Relaxed structures: Fm-3m SrF2(111) on R-3m Sb2Te2Se(0001)

1 cell of SrF2(111) on 1 of Sb2Te2Se(0001), with [1-10] along [1-210]; the film is strained by +2.9% and +2.9% in the plane and −2.4% along its normal. The learned potential PET-MAD placed the film on the substrate, for up to three pairs of terminations. DFT then relaxed up to 6 Å on each side of the interface, with the rest of the substrate held and the rest of the film rigid, and the same atoms of each slab alone.

The interface (12 F, 6 Sb, 3 Se, 6 Sr and 6 Te atoms), relaxed in r2SCAN+rVV10:
33
Lattice="4.1991 0 0 -2.0995 3.6365 0 0 0 61.44" pbc="T T F"
Te -2.095 3.635 6.745
Sb 2.103 1.214 8.468
Se 0.006 2.427 10.265
Sb 0 0 12.059
Te 2.099 1.212 13.793
Te 0 2.424 16.902
Sb 0 0 18.636
Se 2.099 1.212 20.418
Sb 0 2.424 22.199
Te 0 0 23.933
Te 2.099 1.212 27.043
Sb 0 2.424 28.777
Se -0.001 0.004 30.569
Sb 2.075 1.203 32.358
Te -0.014 2.424 34.071
F 0.184 0.173 36.956
Sr 0.187 2.6 37.713
F 2.284 1.387 38.496
F 0.184 2.6 40.16
Sr 2.282 1.388 40.944
F 0.184 0.176 41.722
F 2.283 1.389 43.413
Sr 0.184 0.177 44.194
F 0.184 2.601 44.977
F 0.184 0.176 46.667
Sr 0.184 2.601 47.449
F 2.284 1.389 48.231
F 0.184 2.601 49.922
Sr 2.278 1.389 50.704
F 0.185 0.178 51.492
F 2.286 1.389 53.155
Sr 0.183 0.175 53.939
F 0.187 2.603 54.69

The strained slab of Fm-3m SrF2(111) alone (12 F and 6 Sr atoms), relaxed in r2SCAN+rVV10:
18
Lattice="4.1991 0 0 -2.0995 3.6365 0 0 0 32" pbc="T T F"
F 0.189 0.174 7.133
Sr 0.186 2.599 7.881
F 2.286 1.388 8.668
F 0.184 2.602 10.328
Sr 2.282 1.391 11.117
F 0.185 0.18 11.9
F 2.284 1.393 13.591
Sr 0.185 0.181 14.372
F 0.185 2.605 15.154
F 0.184 0.18 16.845
Sr 0.185 2.605 17.626
F 2.284 1.393 18.408
F 0.184 2.605 20.099
Sr 2.279 1.393 20.881
F 0.185 0.182 21.67
F 2.286 1.393 23.332
Sr 0.184 0.179 24.116
F 0.187 2.607 24.867
